Relaxed structures: Pnma LaBO3(101) on I4/mmm Ba2ZrS4(001)

1 cell of LaBO3(101) on 2 of Ba2ZrS4(001), with [010] along [010]; the film is strained by −1.6% and −2.9% in the plane and +2.4% along its normal. The learned potential PET-MAD placed the film on the substrate, for up to three pairs of terminations. DFT then relaxed up to 6 Å on each side of the interface, with the rest of the substrate held and the rest of the film rigid, and the same atoms of each slab alone.

The interface (16 B, 12 Ba, 16 La, 48 O, 24 S and 6 Zr atoms), relaxed in r2SCAN+rVV10:
122
Lattice="4.9585 0 0 0 9.917 0 0 0 56" pbc="T T F"
S 4.952 4.953 7.333
S 4.952 9.911 7.333
Ba 2.486 2.478 7.767
Ba 2.486 7.436 7.767
S 0.006 2.477 9.906
Zr 0.003 4.956 9.87
S 2.48 4.956 9.905
S 0.006 7.435 9.906
Zr 0.003 9.915 9.87
S 2.48 9.915 9.905
Ba 2.479 2.479 12.142
Ba 2.479 7.438 12.142
S 0 0 12.485
S 0 4.958 12.485
S 2.479 2.479 15.208
S 2.479 7.438 15.208
Ba 0 0 15.551
Ba 0 4.958 15.551
S 2.479 0 17.788
S 0 2.479 17.788
Zr 2.479 2.479 17.788
S 2.479 4.958 17.788
S 0 7.438 17.788
Zr 2.479 7.438 17.788
Ba 0 0 20.024
Ba 0 4.958 20.024
S 2.479 2.479 20.367
S 2.479 7.438 20.367
S 0 0 23.09
S 0 4.958 23.09
Ba 2.479 2.479 23.433
Ba 2.479 7.438 23.433
S 0.002 2.479 25.603
Zr 0 9.915 25.587
Zr 0.001 4.902 25.684
S 0.001 7.408 25.7
S 2.48 9.866 25.652
S 2.481 4.907 25.754
Ba 2.481 7.342 27.836
S 4.957 0.235 28.095
Ba 2.482 2.545 28.42
S 0.002 4.916 28.405
O 1.304 7.762 30.277
O 3.662 7.759 30.278
B 2.483 8.284 30.701
La 0.004 9.842 30.793
O 1.187 2.171 30.887
O 3.778 2.176 30.884
B 0.004 2.742 31.255
La 0.004 5.982 31.275
O 2.484 9.445 31.454
O 2.483 5.37 31.882
O 0.005 3.756 32.202
B 2.484 6.355 32.847
La 2.483 3.104 32.868
O 0.006 9.551 33.183
O 1.309 6.896 33.279
O 3.66 6.894 33.281
B 0.005 0.857 33.807
La 2.485 9.151 33.887
O 1.185 1.425 34.176
O 3.783 1.427 34.171
O 1.308 4.297 34.979
O 3.661 4.295 34.981
B 2.484 4.822 35.429
La 0.005 6.409 35.358
O 1.185 8.673 35.874
O 3.787 8.676 35.871
La 0.006 2.583 36.196
O 2.484 5.948 36.218
B 0.007 9.238 36.273
O 2.485 2.033 36.863
O 0.007 0.337 37.192
B 2.486 3.047 37.783
O 0.004 6.338 37.836
La 2.486 9.699 37.859
O 1.308 3.61 38.183
O 3.665 3.608 38.186
B 0.006 7.462 38.609
La 2.485 5.853 38.676
O 1.183 7.991 39.06
O 3.787 7.994 39.059
O 1.309 0.998 39.853
O 3.663 1.001 39.855
La 0.005 3.137 40.239
B 2.485 1.53 40.304
O 1.185 5.381 40.732
O 3.787 5.383 40.729
O 2.484 2.656 41.077
B 0.007 5.945 41.131
La 0.006 9.207 41.054
O 2.485 8.657 41.722
O 0.007 6.961 42.05
B 2.486 9.671 42.641
O 0.004 3.045 42.695
La 2.486 6.407 42.718
O 1.308 0.317 43.042
O 3.665 0.315 43.044
La 2.486 2.586 43.522
B 0.006 4.17 43.468
O 1.182 4.693 43.924
O 3.788 4.697 43.92
O 1.314 7.593 44.708
O 3.662 7.596 44.708
B 2.488 8.131 45.13
La 0.009 9.741 45.062
O 1.184 2.081 45.599
O 3.795 2.091 45.591
O 2.488 9.319 45.839
B 0.01 2.644 46.016
La 0.006 5.935 46.052
O 2.49 5.255 46.776
O 0.012 3.636 46.959
La 2.488 2.98 47.502
B 2.489 6.424 47.523
O 0.009 9.631 47.512
O 1.316 7.054 47.792
O 3.661 7.052 47.799
La 2.487 9.173 48.16
B 0.008 0.866 48.31
O 1.213 1.359 48.685
O 3.76 1.36 48.676

The strained slab of Pnma LaBO3(101) alone (16 B, 16 La and 48 O atoms), relaxed in r2SCAN+rVV10:
80
Lattice="4.9585 0 0 0 9.917 0 0 0 32" pbc="T T F"
O 1.277 7.658 6.777
O 3.69 7.653 6.777
B 2.485 8.151 7.141
La 0.004 9.762 7.278
O 3.792 1.971 7.63
O 1.176 1.958 7.652
B 0.005 2.588 7.926
O 2.487 9.313 7.92
La 0.006 6.036 7.962
O 2.485 5.377 8.502
O 0.006 3.756 8.674
La 2.486 3.071 9.396
B 2.485 6.369 9.448
O 0.007 9.595 9.614
O 1.31 6.925 9.868
O 3.661 6.924 9.869
B 0.007 0.866 10.321
La 2.486 9.183 10.389
O 1.183 1.404 10.74
O 3.789 1.407 10.732
O 1.308 4.308 11.525
O 3.665 4.308 11.529
La 0.007 6.421 11.945
B 2.486 4.831 11.972
O 1.187 8.687 12.415
O 3.789 8.69 12.412
La 0.007 2.597 12.737
O 2.485 5.962 12.759
B 0.009 9.252 12.814
O 2.487 2.047 13.404
O 0.009 0.351 13.733
B 2.488 3.061 14.324
O 0.005 6.352 14.377
La 2.487 9.713 14.4
O 1.309 3.624 14.724
O 3.666 3.622 14.727
La 2.486 5.867 15.217
B 0.007 7.476 15.15
O 1.185 8.005 15.601
O 3.789 8.008 15.601
O 1.31 1.012 16.394
O 3.665 1.016 16.396
B 2.487 1.544 16.845
La 0.007 3.151 16.78
O 1.187 5.395 17.273
O 3.789 5.397 17.27
O 2.485 2.67 17.617
La 0.007 9.222 17.595
B 0.009 5.96 17.672
O 2.487 8.671 18.263
O 0.009 6.975 18.591
O 0.005 3.059 19.236
B 2.488 9.685 19.182
La 2.487 6.421 19.259
O 1.309 0.331 19.583
O 3.666 0.329 19.585
B 0.007 4.184 20.009
La 2.487 2.6 20.063
O 1.183 4.707 20.465
O 3.79 4.712 20.461
O 1.315 7.608 21.248
O 3.664 7.61 21.249
La 0.01 9.755 21.603
B 2.489 8.145 21.672
O 1.185 2.095 22.14
O 3.796 2.105 22.132
O 2.489 9.333 22.379
B 0.012 2.658 22.557
La 0.008 5.949 22.593
O 2.492 5.269 23.317
O 0.014 3.65 23.5
La 2.489 2.994 24.044
B 2.49 6.438 24.064
O 0.011 9.645 24.053
O 1.318 7.068 24.333
O 3.662 7.066 24.34
La 2.489 9.187 24.701
B 0.01 0.88 24.851
O 1.214 1.373 25.226
O 3.761 1.374 25.217
